Relaxed structures from a DFT study of Co on Pt's site in Pt (Fm-3m)

They can include metastable forms and reference structures, such as a clean host or a free molecule. Learned potentials proposed many of the starting structures, and made any amorphous part.

A periodic cell (CoPt107, net moment 2.7 μB), relaxed in PBEsol:
108
Lattice="0 0 11.7532 11.7532 0 0 0 11.7532 0" pbc="T T T"
Pt 5.905 0.003 1.925
Pt 9.762 0.003 1.925
Pt 7.833 1.931 1.925
Pt 3.926 1.954 1.948
Pt 11.741 1.955 1.948
Pt 5.882 3.91 1.948
Pt 9.785 3.911 1.948
Pt 5.882 7.85 1.948
Pt 9.785 7.849 1.948
Pt 3.926 9.805 1.948
Pt 7.833 9.828 1.925
Pt 11.741 9.805 1.948
Pt 1.957 0.003 1.957
Pt 1.957 3.918 1.954
Pt 3.919 5.88 1.955
Pt 7.833 5.88 1.957
Pt 11.748 5.88 1.954
Pt 1.957 7.842 1.955
Pt 3.918 0.003 3.912
Pt 7.834 0.003 3.915
Pt 11.748 0.003 3.911
Pt 1.957 1.962 3.911
Pt 5.882 1.954 3.904
Pt 9.785 1.955 3.904
Pt 3.919 3.917 3.91
Pt 7.833 3.918 3.911
Pt 11.747 3.917 3.91
Pt 1.957 5.88 3.912
Pt 5.875 5.88 3.91
Pt 9.791 5.88 3.91
Pt 3.92 7.843 3.91
Pt 7.833 7.841 3.911
Pt 11.747 7.843 3.91
Pt 1.957 9.798 3.911
Pt 5.882 9.805 3.904
Pt 9.785 9.805 3.904
Pt 1.957 0.003 5.873
Pt 5.873 0.003 5.873
Pt 9.794 0.003 5.873
Pt 3.919 1.962 5.873
Pt 7.834 1.964 5.873
Pt 11.748 1.962 5.873
Pt 1.957 3.92 5.873
Pt 5.875 3.917 5.873
Pt 9.792 3.918 5.873
Pt 3.917 5.88 5.873
Pt 7.833 5.88 5.873
Pt 11.749 5.88 5.873
Pt 1.957 7.84 5.873
Pt 5.875 7.842 5.873
Pt 9.791 7.842 5.873
Pt 3.919 9.798 5.873
Pt 7.833 9.796 5.873
Pt 11.748 9.798 5.873
Pt 3.918 0.004 7.834
Pt 7.833 0.003 7.831
Pt 11.748 0.003 7.834
Pt 1.957 1.962 7.835
Pt 5.882 1.955 7.842
Pt 9.785 1.955 7.842
Pt 3.92 3.917 7.836
Pt 7.833 3.918 7.835
Pt 11.747 3.917 7.836
Pt 1.957 5.88 7.834
Pt 5.875 5.88 7.835
Pt 9.791 5.88 7.835
Pt 3.92 7.843 7.836
Pt 7.833 7.842 7.834
Pt 11.747 7.843 7.836
Pt 1.957 9.798 7.835
Pt 5.882 9.805 7.842
Pt 9.785 9.805 7.842
Pt 1.956 0.003 9.789
Pt 5.905 0.004 9.821
Pt 9.761 0.003 9.821
Pt 7.833 1.932 9.821
Pt 3.926 1.955 9.798
Pt 11.74 1.955 9.798
Pt 1.957 3.918 9.791
Pt 5.882 3.911 9.798
Pt 9.785 3.911 9.798
Pt 3.919 5.88 9.791
Pt 7.833 5.88 9.789
Pt 11.748 5.88 9.792
Pt 1.957 7.842 9.791
Pt 5.882 7.85 9.798
Pt 9.785 7.849 9.798
Pt 3.926 9.805 9.798
Pt 7.833 9.828 9.821
Pt 11.74 9.805 9.798
Pt 3.914 0.004 11.749
Co 7.832 0 11.748
Pt 11.752 0.003 11.749
Pt 5.905 1.932 11.75
Pt 9.762 1.932 11.75
Pt 1.956 1.964 11.749
Pt 3.918 3.918 11.75
Pt 7.833 3.922 11.75
Pt 11.748 3.918 11.75
Pt 1.957 5.88 11.75
Pt 5.873 5.88 11.75
Pt 9.794 5.88 11.75
Pt 3.918 7.842 11.75
Pt 7.833 7.838 11.749
Pt 11.748 7.841 11.75
Pt 1.957 9.796 11.749
Pt 5.904 9.828 11.749
Pt 9.762 9.828 11.749

A periodic cell (CoPt107, net moment 5.1 μB), relaxed in PBEsol:
108
Lattice="0 0 11.7532 11.7532 0 0 0 11.7532 0" pbc="T T T"
Pt 0.004 0 0
Pt 3.914 0 0
Co 7.836 0 0
Pt 5.909 1.927 0
Pt 9.762 1.927 0
Pt 1.959 1.962 0
Pt 3.92 3.916 0
Pt 7.836 3.922 0
Pt 11.751 3.916 0
Pt 1.959 5.877 0
Pt 5.874 5.877 0
Pt 9.797 5.877 0
Pt 3.92 7.837 0
Pt 7.836 7.831 0
Pt 11.751 7.837 0
Pt 1.959 9.791 0
Pt 5.909 9.827 0
Pt 9.762 9.827 0
Pt 5.909 0 1.927
Pt 9.762 0 1.927
Pt 7.836 1.927 1.927
Pt 7.836 9.827 1.927
Pt 1.959 0 1.962
Pt 3.929 1.95 1.95
Pt 11.742 1.95 1.95
Pt 1.959 3.914 1.959
Pt 5.885 3.906 1.95
Pt 9.786 3.906 1.95
Pt 3.921 5.877 1.959
Pt 7.836 5.877 1.962
Pt 11.75 5.877 1.959
Pt 1.959 7.839 1.959
Pt 5.885 7.847 1.95
Pt 9.786 7.847 1.95
Pt 3.929 9.803 1.95
Pt 11.742 9.803 1.95
Pt 3.92 0 3.916
Pt 7.836 0 3.922
Pt 11.751 0 3.916
Pt 1.959 1.959 3.914
Pt 5.885 1.95 3.906
Pt 9.786 1.95 3.906
Pt 3.923 3.912 3.912
Pt 7.836 3.916 3.916
Pt 11.748 3.912 3.912
Pt 1.959 5.877 3.916
Pt 5.877 5.877 3.914
Pt 9.794 5.877 3.914
Pt 3.923 7.841 3.912
Pt 7.836 7.837 3.916
Pt 11.748 7.841 3.912
Pt 1.959 9.794 3.914
Pt 5.885 9.803 3.906
Pt 9.786 9.803 3.906
Pt 1.959 0 5.877
Pt 5.874 0 5.877
Pt 9.797 0 5.877
Pt 3.921 1.959 5.877
Pt 7.836 1.962 5.877
Pt 11.75 1.959 5.877
Pt 1.959 3.916 5.877
Pt 5.877 3.914 5.877
Pt 9.794 3.914 5.877
Pt 3.919 5.877 5.877
Pt 7.836 5.877 5.877
Pt 11.752 5.877 5.877
Pt 1.959 7.837 5.877
Pt 5.877 7.839 5.877
Pt 9.794 7.839 5.877
Pt 3.921 9.794 5.877
Pt 7.836 9.791 5.877
Pt 11.75 9.794 5.877
Pt 3.92 0 7.837
Pt 7.836 0 7.831
Pt 11.751 0 7.837
Pt 1.959 1.959 7.839
Pt 5.885 1.95 7.847
Pt 9.786 1.95 7.847
Pt 3.923 3.912 7.841
Pt 7.836 3.916 7.837
Pt 11.748 3.912 7.841
Pt 1.959 5.877 7.837
Pt 5.877 5.877 7.839
Pt 9.794 5.877 7.839
Pt 3.923 7.841 7.841
Pt 7.836 7.837 7.837
Pt 11.748 7.841 7.841
Pt 1.959 9.794 7.839
Pt 5.885 9.803 7.847
Pt 9.786 9.803 7.847
Pt 1.959 0 9.791
Pt 5.909 0 9.827
Pt 9.762 0 9.827
Pt 7.836 1.927 9.827
Pt 3.929 1.95 9.803
Pt 11.742 1.95 9.803
Pt 1.959 3.914 9.794
Pt 5.885 3.906 9.803
Pt 9.786 3.906 9.803
Pt 3.921 5.877 9.794
Pt 7.836 5.877 9.791
Pt 11.75 5.877 9.794
Pt 1.959 7.839 9.794
Pt 5.885 7.847 9.803
Pt 9.786 7.847 9.803
Pt 3.929 9.803 9.803
Pt 7.836 9.827 9.827
Pt 11.742 9.803 9.803

A periodic cell (CoPt107, net moment 32.1 μB), relaxed in r2SCAN:
108
Lattice="0 0 11.821 11.821 0 0 0 11.821 0" pbc="T T T"
Pt 0.004 0 0
Pt 3.937 0 0
Co 7.881 0 0
Pt 5.942 1.939 0
Pt 9.82 1.939 0
Pt 1.97 1.974 0
Pt 0.005 3.945 0
Pt 3.936 3.945 0
Pt 7.881 3.944 0
Pt 1.97 5.91 0
Pt 5.907 5.91 0
Pt 9.854 5.91 0
Pt 0.005 7.876 0
Pt 3.936 7.876 0
Pt 7.881 7.877 0
Pt 1.97 9.847 0
Pt 5.942 9.882 0
Pt 9.82 9.882 0
Pt 5.942 0 1.939
Pt 9.82 0 1.939
Pt 7.881 1.939 1.939
Pt 7.881 9.882 1.939
Pt 1.97 0 1.974
Pt 3.953 1.96 1.96
Pt 11.808 1.96 1.96
Pt 1.97 3.936 1.972
Pt 5.92 3.928 1.96
Pt 9.841 3.928 1.96
Pt 3.944 5.91 1.972
Pt 7.881 5.91 1.974
Pt 11.817 5.91 1.972
Pt 1.97 7.884 1.972
Pt 5.92 7.893 1.96
Pt 9.841 7.893 1.96
Pt 3.953 9.861 1.96
Pt 11.808 9.861 1.96
Pt 0.005 0 3.945
Pt 3.936 0 3.945
Pt 7.881 0 3.944
Pt 1.97 1.972 3.936
Pt 5.92 1.96 3.928
Pt 9.841 1.96 3.928
Pt 3.947 3.933 3.933
Pt 7.881 3.945 3.945
Pt 11.814 3.933 3.933
Pt 1.97 5.91 3.94
Pt 5.908 5.91 3.936
Pt 9.853 5.91 3.936
Pt 3.947 7.888 3.933
Pt 7.881 7.876 3.945
Pt 11.814 7.888 3.933
Pt 1.97 9.849 3.936
Pt 5.92 9.861 3.928
Pt 9.841 9.861 3.928
Pt 1.97 0 5.91
Pt 5.907 0 5.91
Pt 9.854 0 5.91
Pt 3.944 1.972 5.91
Pt 7.881 1.974 5.91
Pt 11.817 1.972 5.91
Pt 1.97 3.94 5.91
Pt 5.908 3.936 5.91
Pt 9.853 3.936 5.91
Pt -0.001 5.91 5.91
Pt 3.941 5.91 5.91
Pt 7.881 5.91 5.91
Pt 1.97 7.881 5.91
Pt 5.908 7.884 5.91
Pt 9.853 7.884 5.91
Pt 3.944 9.849 5.91
Pt 7.881 9.847 5.91
Pt 11.817 9.849 5.91
Pt 0.005 0 7.876
Pt 3.936 0 7.876
Pt 7.881 0 7.877
Pt 1.97 1.972 7.884
Pt 5.92 1.96 7.893
Pt 9.841 1.96 7.893
Pt 3.947 3.933 7.888
Pt 7.881 3.945 7.876
Pt 11.814 3.933 7.888
Pt 1.97 5.91 7.881
Pt 5.908 5.91 7.884
Pt 9.853 5.91 7.884
Pt 3.947 7.888 7.888
Pt 7.881 7.876 7.876
Pt 11.814 7.888 7.888
Pt 1.97 9.849 7.884
Pt 5.92 9.861 7.893
Pt 9.841 9.861 7.893
Pt 1.97 0 9.847
Pt 1.97 3.936 9.849
Pt 3.944 5.91 9.849
Pt 7.881 5.91 9.847
Pt 11.817 5.91 9.849
Pt 1.97 7.884 9.849
Pt 5.942 0 9.882
Pt 9.82 0 9.882
Pt 7.881 1.939 9.882
Pt 3.953 1.96 9.861
Pt 11.808 1.96 9.861
Pt 5.92 3.928 9.861
Pt 9.841 3.928 9.861
Pt 5.92 7.893 9.861
Pt 9.841 7.893 9.861
Pt 3.953 9.861 9.861
Pt 7.881 9.882 9.882
Pt 11.808 9.861 9.861

A periodic cell (CoPt107, net moment 7.1 μB), relaxed in RPBE:
108
Lattice="0 0 11.9768 11.9768 0 0 0 11.9768 0" pbc="T T T"
Pt 0.005 0 0
Pt 3.987 0 0
Co 7.985 0 0
Pt 1.996 2 0
Pt 6.021 1.963 0
Pt 9.948 1.963 0
Pt 0 3.992 0
Pt 3.992 3.992 0
Pt 7.985 3.997 0
Pt 1.996 5.988 0
Pt 5.985 5.988 0
Pt 9.984 5.988 0
Pt 0 7.985 0
Pt 3.992 7.985 0
Pt 7.985 7.98 0
Pt 1.996 9.977 0
Pt 6.021 10.013 0
Pt 9.948 10.013 0
Pt 1.996 0 2
Pt 6.021 0 1.963
Pt 9.948 0 1.963
Pt 4.004 1.987 1.987
Pt 7.985 1.963 1.963
Pt 11.965 1.987 1.987
Pt 1.996 3.989 1.997
Pt 5.998 3.98 1.987
Pt 9.971 3.98 1.987
Pt 3.996 5.988 1.997
Pt 7.985 5.988 2
Pt 11.973 5.988 1.997
Pt 1.996 7.988 1.997
Pt 5.998 7.997 1.987
Pt 9.971 7.997 1.987
Pt 4.004 9.99 1.987
Pt 7.985 10.013 1.963
Pt 11.965 9.99 1.987
Pt 0 0 3.992
Pt 3.992 0 3.992
Pt 7.985 0 3.997
Pt 1.996 1.997 3.989
Pt 5.998 1.987 3.98
Pt 9.971 1.987 3.98
Pt 3.999 3.986 3.986
Pt 7.985 3.992 3.992
Pt 11.97 3.986 3.986
Pt 1.996 5.988 3.991
Pt 5.988 5.988 3.989
Pt 9.981 5.988 3.989
Pt 3.999 7.991 3.986
Pt 7.985 7.985 3.992
Pt 11.97 7.991 3.986
Pt 1.996 9.98 3.989
Pt 5.998 9.99 3.98
Pt 9.971 9.99 3.98
Pt 1.996 0 5.988
Pt 5.985 0 5.988
Pt 9.984 0 5.988
Pt 3.996 1.997 5.988
Pt 7.985 2 5.988
Pt 11.973 1.997 5.988
Pt 1.996 3.991 5.988
Pt 5.988 3.989 5.988
Pt 9.981 3.989 5.988
Pt 3.993 5.988 5.988
Pt 7.985 5.988 5.988
Pt 11.976 5.988 5.988
Pt 1.996 7.986 5.988
Pt 5.988 7.988 5.988
Pt 9.981 7.988 5.988
Pt 3.996 9.98 5.988
Pt 7.985 9.977 5.988
Pt 11.973 9.98 5.988
Pt 0 0 7.985
Pt 3.992 0 7.985
Pt 7.985 0 7.98
Pt 1.996 1.997 7.988
Pt 5.998 1.987 7.997
Pt 9.971 1.987 7.997
Pt 3.999 3.986 7.991
Pt 7.985 3.992 7.985
Pt 11.97 3.986 7.991
Pt 1.996 5.988 7.986
Pt 5.988 5.988 7.988
Pt 9.981 5.988 7.988
Pt 3.999 7.991 7.991
Pt 7.985 7.985 7.985
Pt 11.97 7.991 7.991
Pt 1.996 9.98 7.988
Pt 5.998 9.99 7.997
Pt 9.971 9.99 7.997
Pt 1.996 0 9.977
Pt 6.021 0 10.013
Pt 9.948 0 10.013
Pt 4.004 1.987 9.99
Pt 7.985 1.963 10.013
Pt 11.965 1.987 9.99
Pt 1.996 3.989 9.98
Pt 5.998 3.98 9.99
Pt 9.971 3.98 9.99
Pt 3.996 5.988 9.98
Pt 7.985 5.988 9.977
Pt 11.973 5.988 9.98
Pt 1.996 7.988 9.98
Pt 5.998 7.997 9.99
Pt 9.971 7.997 9.99
Pt 4.004 9.99 9.99
Pt 7.985 10.013 10.013
Pt 11.965 9.99 9.99
